Relaxed structures from a DFT study of these cases:
- F in place of one Mo atom in the top plane of the Mo(100) surface
- F in place of one Mo atom 1.4 Å below the Mo(100) surface
- F in place of one Mo atom 3.0 Å below the Mo(100) surface
- F in place of one Mo atom 4.6 Å below the Mo(100) surface

They can include metastable forms, forms that only their symmetry keeps from distorting, and reference structures, such as a clean host or a free molecule. Many lattices were held, and may come from another functional. Learned potentials proposed many of the starting structures, and made any amorphous part.

A slab (1 F and 55 Mo atoms), relaxed in rev-vdW-DF2 with the first 16 atoms held:
56
Lattice="8.9059 0 0 0 8.9059 0 0 0 22.9" pbc="T T F"
Mo 2.227 0 5.5
Mo 6.679 0 5.5
Mo 0 2.227 5.5
Mo 4.453 2.227 5.5
Mo 2.227 4.453 5.5
Mo 6.679 4.453 5.5
Mo 0 6.679 5.5
Mo 4.453 6.679 5.5
Mo 0 0 7.074
Mo 4.453 0 7.074
Mo 2.227 2.227 7.074
Mo 6.679 2.227 7.074
Mo 0 4.453 7.074
Mo 4.453 4.453 7.074
Mo 2.227 6.679 7.074
Mo 6.679 6.679 7.074
Mo 2.226 -0.001 8.615
Mo 0 2.227 8.616
Mo 4.452 2.223 8.636
Mo 2.231 4.45 8.615
Mo 6.677 4.451 8.625
Mo 4.456 6.683 8.634
Mo 8.905 6.678 8.626
Mo 6.681 8.905 8.619
Mo 2.23 2.221 10.206
Mo 6.672 2.221 10.201
Mo 4.454 4.457 10.198
Mo 8.902 4.457 10.196
Mo 2.236 6.679 10.209
Mo 6.669 6.681 10.221
Mo 4.456 8.895 10.228
Mo 8.902 8.9 10.212
Mo 2.25 8.891 11.743
Mo 0.005 2.222 11.758
Mo 4.439 2.217 11.79
Mo 2.233 4.459 11.753
Mo 6.671 4.482 11.782
Mo 0.005 6.681 11.758
Mo 4.445 6.678 11.806
Mo 6.669 8.881 11.769
Mo 6.672 2.196 13.321
Mo 0.006 4.471 13.329
Mo 4.436 4.464 13.331
Mo 0.029 0 13.371
Mo 2.23 2.184 13.373
Mo 2.201 6.69 13.364
Mo 6.7 6.675 13.393
Mo 4.43 8.895 13.41
Mo 0.016 6.63 14.749
Mo 2.204 8.883 14.736
Mo 6.884 0.155 14.783
Mo 8.812 2.428 14.809
Mo 4.46 2.489 14.799
Mo 6.745 4.207 14.813
Mo 2.183 4.254 14.773
F 5.361 7.612 15.146

A slab (1 F and 55 Mo atoms), relaxed in rev-vdW-DF2 with the first 16 atoms held:
56
Lattice="8.9059 0 0 0 8.9059 0 0 0 22.9" pbc="T T F"
Mo 2.227 0 5.5
Mo 6.679 0 5.5
Mo 0 2.227 5.5
Mo 4.453 2.227 5.5
Mo 2.227 4.453 5.5
Mo 6.679 4.453 5.5
Mo 0 6.679 5.5
Mo 4.453 6.679 5.5
Mo 0 0 7.074
Mo 4.453 0 7.074
Mo 2.227 2.227 7.074
Mo 6.679 2.227 7.074
Mo 0 4.453 7.074
Mo 4.453 4.453 7.074
Mo 2.227 6.679 7.074
Mo 6.679 6.679 7.074
Mo 2.226 0 8.615
Mo 6.68 0.001 8.617
Mo 0 2.227 8.606
Mo 4.453 2.227 8.634
Mo 2.227 4.452 8.62
Mo 6.681 4.454 8.616
Mo -0.001 6.68 8.634
Mo 4.453 6.68 8.636
Mo 2.232 2.226 10.21
Mo 6.675 2.227 10.211
Mo 0.001 4.459 10.209
Mo 4.452 4.463 10.212
Mo 2.238 6.678 10.212
Mo 6.668 6.68 10.21
Mo -0.001 8.901 10.209
Mo 4.455 8.894 10.21
Mo 0.009 2.232 11.729
Mo 6.675 4.473 11.75
Mo 2.226 8.889 11.745
Mo 4.451 2.229 11.792
Mo 2.24 4.458 11.762
Mo 4.45 6.666 11.815
Mo 8.904 6.68 11.787
Mo 6.672 8.895 11.767
Mo 4.436 0.001 13.342
Mo -0.001 0.013 13.375
Mo 2.229 2.219 13.382
Mo 6.699 2.242 13.351
Mo 4.458 4.428 13.386
Mo 0.008 4.458 13.382
Mo 2.212 6.672 13.383
Mo 6.679 6.689 13.379
Mo 0.002 2.237 14.719
Mo 2.25 4.403 14.75
Mo 6.72 4.477 14.733
Mo 2.211 8.892 14.728
Mo 6.637 0.09 14.811
Mo 4.496 2.174 14.834
Mo 8.853 6.726 14.767
F 5.557 1.093 16.359

A slab (1 F and 55 Mo atoms), relaxed in rev-vdW-DF2 with the first 16 atoms held:
56
Lattice="8.9059 0 0 0 8.9059 0 0 0 22.9" pbc="T T F"
Mo 2.227 0 5.5
Mo 6.679 0 5.5
Mo 0 2.227 5.5
Mo 4.453 2.227 5.5
Mo 2.227 4.453 5.5
Mo 6.679 4.453 5.5
Mo 0 6.679 5.5
Mo 4.453 6.679 5.5
Mo 0 0 7.074
Mo 4.453 0 7.074
Mo 2.227 2.227 7.074
Mo 6.679 2.227 7.074
Mo 0 4.453 7.074
Mo 4.453 4.453 7.074
Mo 2.227 6.679 7.074
Mo 6.679 6.679 7.074
Mo 6.679 0.002 8.63
Mo 0 2.226 8.632
Mo 4.453 2.226 8.632
Mo 2.226 4.454 8.637
Mo 6.679 4.451 8.63
Mo 0.003 6.679 8.624
Mo 4.45 6.679 8.624
Mo 2.226 8.905 8.637
Mo 2.226 2.226 10.074
Mo 0.006 0.001 10.219
Mo 4.447 0.001 10.219
Mo 6.679 2.226 10.23
Mo 0.006 4.452 10.219
Mo 4.447 4.452 10.219
Mo 6.679 6.679 10.228
Mo 2.226 6.679 10.252
Mo 4.519 2.226 11.827
Mo 8.84 2.226 11.827
Mo 2.226 4.507 11.846
Mo 6.679 4.468 11.778
Mo 4.459 6.679 11.769
Mo 8.9 6.679 11.769
Mo 2.226 8.853 11.847
Mo 6.679 8.89 11.778
F 2.226 2.224 12.185
Mo 6.679 2.226 13.4
Mo 4.484 4.505 13.399
Mo 8.875 4.504 13.399
Mo 2.227 6.679 13.435
Mo 6.679 6.679 13.431
Mo 4.484 8.854 13.399
Mo 8.874 8.854 13.399
Mo 2.226 0.658 14.689
Mo 2.227 3.792 14.688
Mo 6.679 0.058 14.776
Mo 0.235 2.225 14.753
Mo 4.218 2.226 14.753
Mo 6.679 4.394 14.776
Mo 0.038 6.679 14.782
Mo 4.415 6.679 14.782

A slab (1 F and 55 Mo atoms), relaxed in rev-vdW-DF2 with the first 16 atoms held:
56
Lattice="8.9059 0 0 0 8.9059 0 0 0 22.9" pbc="T T F"
Mo 2.227 0 5.5
Mo 6.679 0 5.5
Mo 0 2.227 5.5
Mo 4.453 2.227 5.5
Mo 2.227 4.453 5.5
Mo 6.679 4.453 5.5
Mo 0 6.679 5.5
Mo 4.453 6.679 5.5
Mo 0 0 7.074
Mo 4.453 0 7.074
Mo 2.227 2.227 7.074
Mo 6.679 2.227 7.074
Mo 0 4.453 7.074
Mo 4.453 4.453 7.074
Mo 2.227 6.679 7.074
Mo 6.679 6.679 7.074
Mo 2.222 0.004 8.622
Mo 4.47 2.223 8.627
Mo 8.89 2.239 8.626
Mo 2.235 4.45 8.642
Mo 6.656 4.477 8.615
Mo 0.004 6.662 8.631
Mo 4.455 6.675 8.63
Mo 6.682 8.897 8.644
Mo 0.003 0.007 10.212
Mo 2.217 2.223 10.209
Mo 6.635 2.223 10.191
Mo 4.461 4.442 10.212
Mo 0.002 4.501 10.183
Mo 2.233 6.684 10.208
Mo 6.69 6.674 10.212
Mo 4.451 8.903 10.214
F 7.437 3.725 11.734
Mo 6.669 0.014 11.774
Mo 0.066 2.154 11.773
Mo 4.419 2.233 11.772
Mo 2.217 4.47 11.775
Mo 4.488 6.646 11.759
Mo 8.893 6.702 11.779
Mo 2.246 8.89 11.773
Mo 4.491 4.439 13.346
Mo 6.624 2.245 13.43
Mo 2.232 2.262 13.365
Mo 8.859 4.484 13.424
Mo 2.239 6.69 13.362
Mo 6.692 6.703 13.358
Mo 4.458 8.879 13.374
Mo 8.901 8.897 13.376
Mo 2.189 0.206 14.801
Mo 6.681 0.231 14.809
Mo 0.085 2.032 14.811
Mo 4.481 2.036 14.8
Mo 2.192 4.616 14.787
Mo 0.076 6.474 14.81
Mo 4.451 6.477 14.77
Mo 6.617 4.759 14.858

A slab (1 F and 55 Mo atoms), relaxed in rev-vdW-DF2 with the first 16 atoms held:
56
Lattice="8.9059 0 0 0 8.9059 0 0 0 22.9" pbc="T T F"
Mo 2.227 0 5.5
Mo 6.679 0 5.5
Mo 0 2.227 5.5
Mo 4.453 2.227 5.5
Mo 2.227 4.453 5.5
Mo 6.679 4.453 5.5
Mo 0 6.679 5.5
Mo 4.453 6.679 5.5
Mo 0 0 7.074
Mo 4.453 0 7.074
Mo 2.227 2.227 7.074
Mo 6.679 2.227 7.074
Mo 0 4.453 7.074
Mo 4.453 4.453 7.074
Mo 2.227 6.679 7.074
Mo 6.679 6.679 7.074
Mo 2.227 0 8.621
Mo 6.682 0 8.645
Mo 4.453 2.226 8.627
Mo 8.904 2.228 8.624
Mo 2.228 4.453 8.648
Mo 6.682 4.453 8.559
Mo 4.453 6.679 8.627
Mo 8.904 6.678 8.624
Mo 0.015 0 10.207
Mo 4.434 0 10.201
Mo 2.225 2.215 10.207
Mo 6.678 2.177 10.229
Mo 0.051 4.453 10.23
Mo 4.401 4.453 10.232
Mo 2.224 6.691 10.207
Mo 6.678 6.729 10.23
F 6.678 4.453 10.767
Mo 2.226 0 11.788
Mo 6.687 0 11.756
Mo 0.01 2.214 11.781
Mo 4.428 2.199 11.788
Mo 2.233 4.453 11.768
Mo 0.01 6.692 11.781
Mo 4.428 6.708 11.788
Mo 6.67 2.241 13.337
Mo 0.015 4.453 13.343
Mo 4.509 4.453 13.32
Mo 6.67 6.665 13.337
Mo 0.01 0 13.388
Mo 4.489 0 13.373
Mo 2.207 2.236 13.384
Mo 2.207 6.671 13.385
Mo 6.857 4.452 14.725
Mo 2.468 0.003 14.829
Mo 6.828 0 14.766
Mo 4.257 2.199 14.797
Mo 8.729 2.237 14.759
Mo 2.516 4.454 14.79
Mo 4.256 6.706 14.797
Mo 8.729 6.665 14.759

A slab (1 F and 55 Mo atoms), relaxed in rev-vdW-DF2 with the first 16 atoms held:
56
Lattice="8.9059 0 0 0 8.9059 0 0 0 22.9" pbc="T T F"
Mo 2.227 0 5.5
Mo 6.679 0 5.5
Mo 0 2.227 5.5
Mo 4.453 2.227 5.5
Mo 2.227 4.453 5.5
Mo 6.679 4.453 5.5
Mo 0 6.679 5.5
Mo 4.453 6.679 5.5
Mo 0 0 7.074
Mo 4.453 0 7.074
Mo 2.227 2.227 7.074
Mo 6.679 2.227 7.074
Mo 0 4.453 7.074
Mo 4.453 4.453 7.074
Mo 2.227 6.679 7.074
Mo 6.679 6.679 7.074
Mo 2.211 0 8.624
Mo 6.7 0 8.623
Mo -0.001 2.208 8.623
Mo 4.452 2.228 8.613
Mo 2.232 4.453 8.613
Mo 6.681 4.453 8.611
Mo -0.001 6.697 8.623
Mo 4.452 6.678 8.613
Mo 4.455 0 10.208
Mo 2.239 2.237 10.177
Mo 6.669 2.239 10.18
Mo 0.001 4.453 10.208
Mo 4.457 4.453 10.21
Mo 2.239 6.669 10.177
Mo 6.668 6.667 10.18
F 0.005 0 11.212
Mo 2.263 0 11.731
Mo 6.65 0 11.719
Mo 8.904 2.26 11.719
Mo 8.904 6.646 11.719
Mo 4.454 2.237 11.766
Mo 2.241 4.453 11.763
Mo 6.676 4.453 11.763
Mo 4.455 6.669 11.766
Mo 4.471 0.001 13.333
Mo 0.025 4.453 13.333
Mo 2.205 2.227 13.354
Mo 6.675 2.219 13.367
Mo 4.476 4.453 13.373
Mo 2.205 6.679 13.353
Mo 6.675 6.687 13.367
Mo 0.013 -0.001 13.476
Mo 2.404 0.001 14.796
Mo 4.244 2.207 14.786
Mo 8.746 2.234 14.788
Mo 2.4 4.456 14.78
Mo 6.872 4.451 14.78
Mo 4.247 6.706 14.786
Mo 8.747 6.67 14.788
Mo 6.8 8.903 14.785

A slab (1 F and 55 Mo atoms), relaxed in rev-vdW-DF2 with the first 16 atoms held:
56
Lattice="8.9059 0 0 0 8.9059 0 0 0 22.9" pbc="T T F"
Mo 2.227 0 5.5
Mo 6.679 0 5.5
Mo 0 2.227 5.5
Mo 4.453 2.227 5.5
Mo 2.227 4.453 5.5
Mo 6.679 4.453 5.5
Mo 0 6.679 5.5
Mo 4.453 6.679 5.5
Mo 0 0 7.074
Mo 4.453 0 7.074
Mo 2.227 2.227 7.074
Mo 6.679 2.227 7.074
Mo 0 4.453 7.074
Mo 4.453 4.453 7.074
Mo 2.227 6.679 7.074
Mo 6.679 6.679 7.074
Mo 2.233 0.039 8.588
Mo 0.013 2.201 8.626
Mo 4.464 2.223 8.626
Mo 6.685 4.442 8.629
Mo 2.234 4.457 8.62
Mo 4.446 6.676 8.621
Mo 8.865 6.672 8.586
Mo 6.706 8.891 8.629
Mo 4.455 0.004 10.205
Mo 6.709 2.197 10.203
Mo 2.228 2.256 10.202
Mo 4.472 4.434 10.209
Mo 8.9 4.454 10.209
Mo 2.281 6.622 10.202
Mo 6.651 6.673 10.201
F 0.738 8.194 10.253
Mo 2.219 0.04 11.803
Mo 0.009 2.212 11.766
Mo 4.462 2.223 11.762
Mo 6.685 4.444 11.769
Mo 2.24 4.459 11.765
Mo 4.442 6.673 11.77
Mo 8.862 6.685 11.808
Mo 6.717 8.892 11.77
Mo 4.481 -0.001 13.334
Mo 0.029 4.443 13.342
Mo 0.008 0.019 13.387
Mo 2.204 2.226 13.358
Mo 6.662 2.223 13.359
Mo 4.472 4.447 13.371
Mo 2.196 6.679 13.362
Mo 6.66 6.677 13.357
Mo 2.447 0.01 14.792
Mo 6.89 0 14.814
Mo 4.245 2.203 14.791
Mo 8.676 2.221 14.817
Mo 2.419 4.467 14.788
Mo 6.914 4.451 14.803
Mo 4.24 6.7 14.787
Mo 8.684 6.69 14.804
